Relaxed surfaces of Mn6Co5Ga (Cmmm)

Miller indices refer to the conventional cell with roughly a = 4.1 Å, b = 12.2 Å, c = 5.8 Å. A slab's termination, or an adsorbate's site, needn't be the most stable one. Unless it was free, the lattice is the bulk crystal's, which may come from another functional.

A (001) slab (10 Co, 2 Ga and 12 Mn atoms, net moment 51.7 μB), relaxed in RPBE with the first 12 atoms held:
24
Lattice="4.1186 0 0 -2.0593 6.1799 0 0 0 24.475" pbc="T T F"
Ga 2.059 0 5.836
Co 0 1.995 6.006
Co 2.059 4.185 6.006
Mn 2.059 2.099 7.346
Mn 0 4.081 7.346
Mn 0 0 7.382
Co 2.059 0 8.809
Co 0 2.045 8.809
Co 2.059 4.135 8.809
Mn 0 0 10.217
Mn 2.059 2.102 10.248
Mn 0 4.077 10.248
Ga 2.059 0 11.733
Co 0 2.039 11.735
Co 2.059 4.141 11.735
Mn 2.059 2.102 13.212
Mn 0 4.078 13.212
Mn 0 0 13.255
Co 2.059 0 14.665
Co 0 2.055 14.67
Co 2.059 4.125 14.67
Mn 0 0 16.11
Mn 2.059 2.062 16.102
Mn 0 4.118 16.102

A (001) slab with H added as an adsorbate (20 Co, 4 Ga, 1 H and 24 Mn atoms, net moment 104 μB), relaxed in RPBE with the first 24 atoms held:
49
Lattice="2.0593 6.1799 0 -8.2372 0 0 0 0 24.475" pbc="T T F"
Ga -6.178 0 5.836
Ga -2.059 0 5.836
Co -4.119 1.995 6.006
Co 0 1.995 6.006
Co -6.178 4.185 6.006
Co -2.059 4.185 6.006
Mn -6.178 2.099 7.346
Mn -2.059 2.099 7.346
Mn -4.119 4.081 7.346
Mn 0 4.081 7.346
Mn -4.119 0 7.382
Mn 0 0 7.382
Co -6.178 0 8.809
Co -2.059 0 8.809
Co -4.119 2.045 8.809
Co 0 2.045 8.809
Co -6.178 4.135 8.809
Co -2.059 4.135 8.809
Mn -4.119 0 10.217
Mn 0 0 10.217
Mn -6.178 2.102 10.248
Mn -2.059 2.102 10.248
Mn -4.119 4.077 10.248
Mn 0 4.077 10.248
Ga -6.178 0 11.733
Ga -2.059 0 11.734
Co -4.119 2.038 11.734
Co 0 2.04 11.742
Co -6.179 4.139 11.734
Co -2.059 4.141 11.734
Mn -6.177 2.104 13.212
Mn -2.058 2.103 13.211
Mn -4.119 4.077 13.208
Mn -0.001 4.077 13.214
Mn -4.119 0 13.252
Mn 0 0 13.256
Co -6.175 0 14.669
Co -4.119 2.056 14.675
Co 0 2.058 14.727
Co -6.174 4.129 14.679
Co -2.063 4.127 14.675
Co -0.003 6.177 14.674
Mn -6.128 2.065 16.108
Mn -2.111 2.063 16.108
Mn -4.114 4.122 16.111
Mn -0.005 4.16 16.11
Mn -6.172 6.139 16.116
Mn -2.064 6.177 16.119
H 0.029 2.071 16.426

A (001) slab with H added as an adsorbate (20 Co, 4 Ga, 1 H and 24 Mn atoms, net moment 103.8 μB), relaxed in RPBE with the first 24 atoms held:
49
Lattice="2.0593 6.1799 0 -8.2372 0 0 0 0 24.475" pbc="T T F"
Ga -6.178 0 5.836
Ga -2.059 0 5.836
Co -4.119 1.995 6.006
Co 0 1.995 6.006
Co -6.178 4.185 6.006
Co -2.059 4.185 6.006
Mn -6.178 2.099 7.346
Mn -2.059 2.099 7.346
Mn -4.119 4.081 7.346
Mn 0 4.081 7.346
Mn -4.119 0 7.382
Mn 0 0 7.382
Co -6.178 0 8.809
Co -2.059 0 8.809
Co -4.119 2.045 8.809
Co 0 2.045 8.809
Co -6.178 4.135 8.809
Co -2.059 4.135 8.809
Mn -4.119 0 10.217
Mn 0 0 10.217
Mn -6.178 2.102 10.248
Mn -2.059 2.102 10.248
Mn -4.119 4.077 10.248
Mn 0 4.077 10.248
Ga -6.178 0 11.738
Ga -2.059 0 11.725
Co -4.118 2.04 11.732
Co -0.001 2.041 11.734
Co -6.179 4.14 11.732
Co -2.058 4.139 11.734
Mn -6.178 2.103 13.207
Mn -2.059 2.098 13.212
Mn -4.119 4.077 13.207
Mn 0 4.083 13.213
Mn -4.113 0 13.254
Mn -0.005 0 13.253
Co -6.178 0 14.667
Co -2.059 0 14.733
Co -4.122 2.056 14.675
Co 0.003 2.058 14.678
Co -6.174 4.124 14.675
Co -2.063 4.121 14.679
Mn -8.186 0.002 16.118
Mn -6.173 2.065 16.111
Mn -2.065 2.104 16.112
Mn -4.123 4.115 16.111
Mn 0.005 4.074 16.111
Mn -2.111 6.179 16.118
H -2.055 0.012 16.436

A (001) slab with H added as an adsorbate (20 Co, 4 Ga, 1 H and 24 Mn atoms, net moment 103.7 μB), relaxed in RPBE with the first 24 atoms held:
49
Lattice="2.0593 6.1799 0 -8.2372 0 0 0 0 24.475" pbc="T T F"
Mn -4.119 0 5.875
Mn 0 0 5.875
Mn -6.178 2.062 5.88
Mn -2.059 2.062 5.88
Mn -4.119 4.118 5.88
Mn 0 4.118 5.88
Co -6.178 0 7.321
Co -2.059 0 7.321
Co -4.119 2.054 7.313
Co 0 2.054 7.313
Co -6.178 4.126 7.313
Co -2.059 4.126 7.313
Mn -4.119 0 8.737
Mn 0 0 8.737
Mn -6.178 2.102 8.768
Mn -2.059 2.102 8.768
Mn -4.119 4.077 8.768
Mn 0 4.077 8.768
Ga -6.178 0 10.248
Ga -2.059 0 10.248
Co -4.119 2.038 10.248
Co 0 2.038 10.248
Co -6.178 4.142 10.248
Co -2.059 4.142 10.248
Mn -6.182 2.101 11.733
Mn -2.055 2.104 11.734
Mn -4.121 4.076 11.73
Mn 0.003 4.079 11.744
Mn -4.116 0 11.77
Mn -0.003 0.002 11.774
Co -4.117 6.178 13.145
Co -4.119 2.045 13.156
Co 0.001 2.055 13.173
Co -6.184 4.126 13.167
Co -2.054 4.144 13.162
Co -0.004 6.176 13.161
Mn -4.122 0.005 14.607
Mn -6.163 2.076 14.63
Mn -2.063 2.118 14.598
Mn -4.121 4.086 14.599
Mn -6.178 6.17 14.574
Mn -0.012 4.095 14.692
Co -4.088 2.031 15.968
Co -0.031 1.955 16.002
Co -6.129 4.185 15.999
Co -2.136 4.175 15.979
Ga -2.044 0.108 16.134
Ga -4.148 6.143 16.14
H 0.548 3.519 16.368

A (001) slab with N added as an adsorbate (20 Co, 4 Ga, 24 Mn and 1 N atoms, net moment 102 μB), relaxed in RPBE with the first 24 atoms held:
49
Lattice="2.0593 6.1799 0 -8.2372 0 0 0 0 24.475" pbc="T T F"
Ga -6.178 0 5.836
Ga -2.059 0 5.836
Co -4.119 1.995 6.006
Co 0 1.995 6.006
Co -6.178 4.185 6.006
Co -2.059 4.185 6.006
Mn -6.178 2.099 7.346
Mn -2.059 2.099 7.346
Mn -4.119 4.081 7.346
Mn 0 4.081 7.346
Mn -4.119 0 7.382
Mn 0 0 7.382
Co -6.178 0 8.809
Co -2.059 0 8.809
Co -4.119 2.045 8.809
Co 0 2.045 8.809
Co -6.178 4.135 8.809
Co -2.059 4.135 8.809
Mn -4.119 0 10.217
Mn 0 0 10.217
Mn -6.178 2.102 10.248
Mn -2.059 2.102 10.248
Mn -4.119 4.077 10.248
Mn 0 4.077 10.248
Ga -2.066 0.005 11.735
Co -4.117 2.036 11.732
Co -0.001 2.042 11.729
Co -6.178 4.141 11.729
Co -2.06 4.139 11.733
Ga -4.112 6.175 11.725
Mn 0.003 0.022 13.236
Mn -6.178 2.083 13.196
Mn -2.059 2.107 13.223
Mn -4.096 4.077 13.202
Mn -0.023 4.076 13.202
Mn -2.063 6.174 13.268
Co -6.178 4.128 14.533
Co -6.185 0.016 14.679
Co 0.005 2.041 14.682
Co -4.124 2.059 14.676
Co -2.06 4.124 14.707
Co 0.006 6.176 14.666
Mn -6.185 2.127 16.117
Mn -2.052 2.073 16.116
Mn -4.188 4.117 16.11
Mn 0.068 4.12 16.108
Mn -6.172 6.121 16.121
Mn -2.068 6.172 16.126
N -6.179 4.13 16.472

A (001) slab (20 Co, 4 Ga and 24 Mn atoms, net moment 103.4 μB), relaxed in RPBE with the first 24 atoms held:
48
Lattice="2.0593 6.1799 0 -8.2372 0 0 0 0 24.475" pbc="T T F"
Ga -6.178 0 5.836
Ga -2.059 0 5.836
Co -4.119 1.995 6.006
Co 0 1.995 6.006
Co -6.178 4.185 6.006
Co -2.059 4.185 6.006
Mn -6.178 2.099 7.346
Mn -2.059 2.099 7.346
Mn -4.119 4.081 7.346
Mn 0 4.081 7.346
Mn -4.119 0 7.382
Mn 0 0 7.382
Co -6.178 0 8.809
Co -2.059 0 8.809
Co -4.119 2.045 8.809
Co 0 2.045 8.809
Co -6.178 4.135 8.809
Co -2.059 4.135 8.809
Mn -4.119 0 10.217
Mn 0 0 10.217
Mn -6.178 2.102 10.248
Mn -2.059 2.102 10.248
Mn -4.119 4.077 10.248
Mn 0 4.077 10.248
Ga -6.178 -0.001 11.731
Ga -2.059 0 11.732
Co -4.118 2.039 11.736
Co 0 2.039 11.735
Co -6.178 4.14 11.736
Co -2.06 4.141 11.735
Mn -6.178 2.101 13.212
Mn -2.059 2.101 13.211
Mn -4.119 4.078 13.212
Mn 0 4.077 13.211
Mn -2.059 6.179 13.255
Mn 2.059 6.179 13.255
Co -4.119 2.054 14.669
Co 0 2.053 14.669
Co -6.178 4.123 14.673
Co -2.059 4.124 14.669
Co -4.119 6.179 14.664
Co -0.001 6.178 14.663
Mn -6.179 2.061 16.103
Mn -2.06 2.061 16.101
Mn -4.119 4.116 16.102
Mn 0 4.115 16.102
Mn -2.059 6.178 16.109
Mn 2.058 6.179 16.11
